Relaxed structures: P-3m1 La2O2S(0001) on Cmcm La3TaO7(110)

4 cells of La2O2S(0001) on 1 of La3TaO7(110), with [1-100] along [1-10]; the film is strained by −3.8% and −4.2% in the plane and +3.6% along its normal. The learned potential PET-MAD placed the film on the substrate, for up to three pairs of terminations. DFT then relaxed up to 6 Å on each side of the interface, with the rest of the substrate held and the rest of the film rigid, and the same atoms of each slab alone.

The interface (42 La, 66 O, 12 S and 6 Ta atoms), relaxed in r2SCAN+rVV10:
126
Lattice="6.7355 0 0 0 7.7489 0 0 0 53.76" pbc="T T F"
La 0.929 7.46 7.196
O 6.369 5.897 7.484
O 6.348 1.553 7.686
La 4.2 2.221 7.729
O 3.185 0.122 7.996
O 2.893 4.067 8.065
O 1.021 7.399 9.616
O 2.501 1.979 9.737
La 5.823 5.717 9.669
O 4.817 3.411 9.789
Ta 2.958 0.047 9.997
Ta 2.781 3.961 9.959
La 6.725 1.91 10.077
O 0.909 4.203 10.195
O 4.858 0.313 10.266
O 3.28 5.848 10.289
O 2.607 0.252 11.915
O 2.892 3.675 11.968
O 6.103 5.85 12.067
O 6.365 1.937 12.414
La 1.692 5.812 12.609
La 5.055 0 13.065
La 5.055 3.875 13.065
La 1.682 1.937 13.521
O 3.745 5.812 13.716
O 3.96 1.937 14.035
O 0.796 4.141 14.25
O 0.796 7.482 14.25
O 0.15 1.937 15.782
O 5.224 4.141 15.806
O 5.224 7.482 15.806
La 3.366 5.812 16.02
Ta 0.423 0 16.186
Ta 0.423 3.875 16.186
La 4.216 1.937 16.353
O 2.358 0.267 16.567
O 2.358 3.608 16.567
O 0.696 5.812 16.591
O 0.05 0.267 18.123
O 0.05 3.608 18.123
O 3.622 5.812 18.338
O 3.837 1.937 18.657
La 5.9 5.812 18.852
La 2.527 0 19.308
La 2.527 3.875 19.308
La 5.89 1.937 19.764
O 1.183 5.842 20.03
O 1.486 1.944 20.332
O 4.904 4.122 20.368
O 4.727 7.533 20.466
O 2.676 4.211 22.014
O 4.277 1.974 22.077
O 6.643 0.386 22.3
Ta 4.57 3.946 22.281
La 0.853 5.875 22.321
Ta 4.76 0.099 22.482
O 6.529 3.549 22.636
O 2.761 7.367 22.585
La 1.761 1.89 22.727
O 5.063 5.842 22.681
O 4.257 3.833 24.241
O 4.683 0.172 24.425
O 1.16 5.578 24.741
La 3.374 5.982 24.746
O 1.249 2.078 25.009
La 6.455 3.736 25.008
O 5.572 5.694 26.725
O 2.625 7.504 26.768
O 5.826 2.241 26.93
O 2.426 4.019 27.002
La 4.814 0.156 27.265
La 1.457 1.869 27.268
La 1.205 5.837 27.556
La 4.551 3.953 27.93
S 0.152 0.064 29.456
S 3.516 1.868 29.537
S 0.199 3.915 29.596
S 3.495 5.948 29.607
La 2.389 0.046 31.565
La 5.77 1.978 31.553
La 2.394 3.923 31.567
La 5.765 5.866 31.555
O 4.639 0.048 32.244
O 1.271 1.985 32.244
O 4.639 3.922 32.244
O 1.271 5.859 32.244
O 2.4 0.049 34.06
O 5.767 1.986 34.06
O 2.4 3.924 34.06
O 5.767 5.861 34.06
La 4.642 0.049 34.742
La 1.274 1.986 34.742
La 4.642 3.924 34.742
La 1.274 5.861 34.742
S 0.151 0.048 36.743
S 3.519 1.986 36.743
S 0.151 3.923 36.743
S 3.519 5.86 36.743
La 2.396 0.047 38.746
La 5.764 1.984 38.746
La 2.396 3.922 38.746
La 5.764 5.859 38.746
O 4.639 0.048 39.427
O 1.271 1.985 39.427
O 4.639 3.922 39.427
O 1.271 5.859 39.427
O 2.4 0.049 41.243
O 5.767 1.986 41.243
O 2.4 3.924 41.243
O 5.767 5.861 41.243
La 4.645 0.047 41.921
La 1.278 1.984 41.921
La 4.645 3.921 41.921
La 1.278 5.859 41.921
S 0.153 0.048 43.927
S 3.52 1.985 43.927
S 0.153 3.922 43.927
S 3.52 5.86 43.927
La 2.399 0.044 45.939
La 5.766 1.981 45.939
La 2.399 3.918 45.939
La 5.766 5.855 45.939
O 4.641 0.043 46.584
O 1.273 1.98 46.584
O 4.641 3.917 46.584
O 1.273 5.855 46.584

The strained slab of P-3m1 La2O2S(0001) alone (24 La, 24 O and 12 S atoms), relaxed in r2SCAN+rVV10:
60
Lattice="6.7355 0 0 0 7.7489 0 0 0 33.6" pbc="T T F"
O 2.408 0.05 6.967
O 5.776 1.987 6.967
O 2.408 3.925 6.967
O 5.776 5.862 6.967
La 4.651 0.051 7.614
La 1.284 1.988 7.614
La 4.651 3.925 7.614
La 1.284 5.862 7.614
S 0.161 0.051 9.613
S 3.528 1.988 9.613
S 0.161 3.925 9.613
S 3.528 5.863 9.613
La 2.405 0.051 11.615
La 5.772 1.989 11.615
La 2.405 3.926 11.615
La 5.772 5.863 11.615
O 4.647 0.051 12.3
O 1.279 1.989 12.3
O 4.647 3.926 12.3
O 1.279 5.863 12.3
O 2.408 0.053 14.116
O 5.776 1.99 14.116
O 2.408 3.928 14.116
O 5.776 5.865 14.116
La 4.651 0.053 14.797
La 1.283 1.99 14.797
La 4.651 3.927 14.797
La 1.283 5.865 14.797
S 0.159 0.052 16.799
S 3.527 1.99 16.799
S 0.159 3.927 16.799
S 3.527 5.864 16.799
La 2.404 0.051 18.801
La 5.772 1.988 18.801
La 2.404 3.926 18.801
La 5.772 5.863 18.801
O 4.647 0.051 19.482
O 1.279 1.989 19.482
O 4.647 3.926 19.482
O 1.279 5.863 19.482
O 2.408 0.053 21.299
O 5.776 1.99 21.299
O 2.408 3.928 21.299
O 5.776 5.865 21.299
La 4.654 0.051 21.976
La 1.286 1.988 21.976
La 4.654 3.925 21.976
La 1.286 5.863 21.976
S 0.161 0.052 23.982
S 3.529 1.989 23.982
S 0.161 3.926 23.982
S 3.529 5.864 23.982
La 2.407 0.048 25.995
La 5.775 1.985 25.995
La 2.407 3.922 25.995
La 5.775 5.859 25.995
O 4.649 0.047 26.639
O 1.281 1.984 26.639
O 4.649 3.921 26.639
O 1.281 5.858 26.639

The interface (42 La, 66 O, 12 S and 6 Ta atoms), relaxed in r2SCAN+rVV10:
126
Lattice="6.7355 0 0 0 7.7489 0 0 0 56" pbc="T T F"
O 2.303 1.428 7.287
La 1.176 0.002 8.295
La 4.007 2.03 8.547
O 6.221 1.352 8.928
O 3.35 7.594 9.33
O 3.652 4.165 9.438
O 2.603 1.977 10.761
O 1.033 7.422 10.791
O 1.021 4.251 10.956
La 5.808 5.769 10.981
Ta 2.973 0.011 11.236
La 6.647 1.972 11.246
Ta 2.922 3.9 11.186
O 4.886 0.261 11.633
O 3.245 5.852 11.632
O 4.926 3.628 11.695
O 2.577 0.291 13.138
O 2.667 3.633 13.161
O 6.131 5.842 13.187
O 6.365 1.937 13.601
La 1.692 5.812 13.796
La 5.055 0 14.252
La 5.055 3.875 14.252
La 1.682 1.937 14.708
O 3.745 5.812 14.903
O 3.96 1.937 15.222
O 0.796 4.141 15.437
O 0.796 7.482 15.437
O 0.15 1.937 16.968
O 5.224 4.141 16.992
O 5.224 7.482 16.992
La 3.366 5.812 17.207
Ta 0.423 0 17.373
Ta 0.423 3.875 17.373
La 4.216 1.937 17.54
O 2.358 0.267 17.754
O 2.358 3.608 17.754
O 0.696 5.812 17.778
O 0.05 0.267 19.31
O 0.05 3.608 19.31
O 3.622 5.812 19.525
O 3.837 1.937 19.844
La 5.9 5.812 20.039
La 2.527 0 20.495
La 2.527 3.875 20.495
La 5.89 1.937 20.951
O 1.166 5.762 21.217
O 1.454 1.955 21.557
O 4.984 4.166 21.626
O 4.923 7.512 21.602
O 2.645 7.484 22.993
O 4.336 1.968 23.149
O 2.696 4.106 23.155
Ta 4.603 3.886 23.525
La 0.92 5.824 23.51
Ta 4.653 0.005 23.56
O 6.541 0.364 23.847
La 1.797 1.846 23.761
O 6.548 3.521 23.934
O 4.981 5.846 23.968
O 3.778 0.266 25.27
O 4.29 3.764 25.483
O 1.411 5.137 25.799
La 3.527 5.926 26.263
La 6.468 3.795 26.404
O 5.532 5.574 27.324
O 0.041 3.617 28.929
O 3.158 5.825 28.888
O 3.306 1.921 29.129
O 6.699 0.043 29.169
La 5.574 5.772 29.526
La 2.206 3.839 29.77
La 2.157 7.746 29.791
La 5.526 1.862 29.859
S 4.435 3.868 31.731
S 1.047 5.758 31.719
S 4.412 7.669 31.749
S 1.061 1.92 31.783
La 6.665 3.84 33.75
La 3.295 5.77 33.744
La 6.664 7.704 33.746
La 3.301 1.897 33.751
O 5.54 1.897 34.431
O 2.172 3.834 34.431
O 5.54 5.771 34.431
O 2.172 7.709 34.431
O 3.301 1.899 36.248
O 6.669 3.836 36.248
O 3.301 5.773 36.248
O 6.669 7.71 36.248
La 5.543 1.898 36.929
La 2.176 3.836 36.929
La 5.543 5.773 36.929
La 2.176 7.71 36.929
S 1.052 1.898 38.93
S 4.42 3.835 38.93
S 1.052 5.772 38.93
S 4.42 7.709 38.93
La 3.297 1.897 40.933
La 6.665 3.834 40.933
La 3.297 5.771 40.933
La 6.665 7.708 40.933
O 5.54 1.897 41.614
O 2.172 3.834 41.614
O 5.54 5.771 41.614
O 2.172 7.709 41.614
O 3.301 1.899 43.431
O 6.669 3.836 43.431
O 3.301 5.773 43.431
O 6.669 7.71 43.431
La 5.547 1.896 44.108
La 2.179 3.833 44.108
La 5.547 5.771 44.108
La 2.179 7.708 44.108
S 1.054 1.897 46.114
S 4.421 3.834 46.114
S 1.054 5.772 46.114
S 4.421 7.709 46.114
La 3.3 1.893 48.127
La 6.668 3.83 48.127
La 3.3 5.767 48.127
La 6.668 7.705 48.127
O 5.542 1.892 48.771
O 2.174 3.829 48.771
O 5.542 5.767 48.771
O 2.174 7.704 48.771

The interface (42 La, 66 O, 12 S and 6 Ta atoms), relaxed in r2SCAN+rVV10:
126
Lattice="6.7355 0 0 0 7.7489 0 0 0 56" pbc="T T F"
O 2.215 6.614 6.884
La 3.994 5.746 7.812
La 1.134 7.738 8.297
O 6.074 6.452 8.523
O 3.242 7.333 9.341
O 3.622 4.261 9.438
O 2.471 1.951 10.838
O 0.943 7.537 10.809
La 5.865 5.791 10.927
O 0.991 4.189 10.984
Ta 2.94 0.029 11.235
Ta 2.91 3.84 11.193
La 6.596 2.006 11.369
O 4.851 0.316 11.571
O 4.888 3.607 11.711
O 3.149 5.845 11.662
O 2.59 0.274 13.154
O 2.652 3.614 13.169
O 6.13 5.863 13.236
O 6.365 1.937 13.613
La 1.692 5.812 13.808
La 5.055 0 14.264
La 5.055 3.875 14.264
La 1.682 1.937 14.72
O 3.745 5.812 14.915
O 3.96 1.937 15.234
O 0.796 4.141 15.449
O 0.796 7.482 15.449
O 0.15 1.937 16.98
O 5.224 4.141 17.004
O 5.224 7.482 17.004
La 3.366 5.812 17.219
Ta 0.423 0 17.385
Ta 0.423 3.875 17.385
La 4.216 1.937 17.552
O 2.358 0.267 17.766
O 2.358 3.608 17.766
O 0.696 5.812 17.79
O 0.05 0.267 19.322
O 0.05 3.608 19.322
O 3.622 5.812 19.537
O 3.837 1.937 19.856
La 5.9 5.812 20.051
La 2.527 0 20.507
La 2.527 3.875 20.507
La 5.89 1.937 20.963
O 1.151 5.764 21.288
O 1.452 2.009 21.511
O 4.923 7.5 21.584
O 4.984 4.128 21.662
O 2.683 7.498 22.946
O 4.43 1.967 23.199
O 2.766 4.17 23.312
La 1.034 5.879 23.485
Ta 4.664 7.684 23.543
Ta 4.678 3.896 23.591
O 6.566 0.332 23.805
La 1.731 1.898 23.805
O 5.128 5.825 23.91
O 6.668 3.662 24.019
O 3.76 0.228 25.242
O 4.468 3.536 25.567
O 1.623 2.604 26.181
La 6.587 3.8 26.544
La 3.626 1.766 26.846
O 5.71 2.165 27.744
O 0.217 4.247 29.265
O 3.353 2.084 29.392
O 3.503 6.009 29.5
O 0.186 0.106 29.617
La 5.785 2.133 29.961
La 2.377 4.085 30.15
La 5.735 6.019 30.212
La 2.356 0.156 30.288
S 1.242 2.164 32.147
S 4.627 4.049 32.13
S 4.63 0.216 32.171
S 1.248 5.965 32.194
La 0.127 0.197 34.165
La 3.496 2.133 34.155
La 0.125 4.062 34.166
La 3.501 6.002 34.164
O 2.371 0.193 34.846
O 5.739 2.13 34.846
O 2.371 4.067 34.846
O 5.739 6.004 34.846
O 0.132 0.194 36.662
O 3.5 2.132 36.662
O 0.132 4.069 36.662
O 3.5 6.006 36.662
La 2.375 0.194 37.344
La 5.742 2.131 37.344
La 2.375 4.069 37.344
La 5.742 6.006 37.344
S 4.619 0.194 39.345
S 1.251 2.131 39.345
S 4.619 4.068 39.345
S 1.251 6.005 39.345
La 0.128 0.192 41.348
La 3.496 2.13 41.348
La 0.128 4.067 41.348
La 3.496 6.004 41.348
O 2.371 0.193 42.029
O 5.739 2.13 42.029
O 2.371 4.067 42.029
O 5.739 6.004 42.029
O 0.132 0.194 43.845
O 3.5 2.132 43.845
O 0.132 4.069 43.845
O 3.5 6.006 43.845
La 2.378 0.192 44.522
La 5.746 2.129 44.522
La 2.378 4.067 44.522
La 5.746 6.004 44.522
S 4.62 0.193 46.529
S 1.253 2.13 46.529
S 4.62 4.067 46.529
S 1.253 6.005 46.529
La 0.131 0.189 48.541
La 3.499 2.126 48.541
La 0.131 4.063 48.541
La 3.499 6.001 48.541
O 2.373 0.188 49.185
O 5.741 2.125 49.185
O 2.373 4.063 49.185
O 5.741 6 49.185
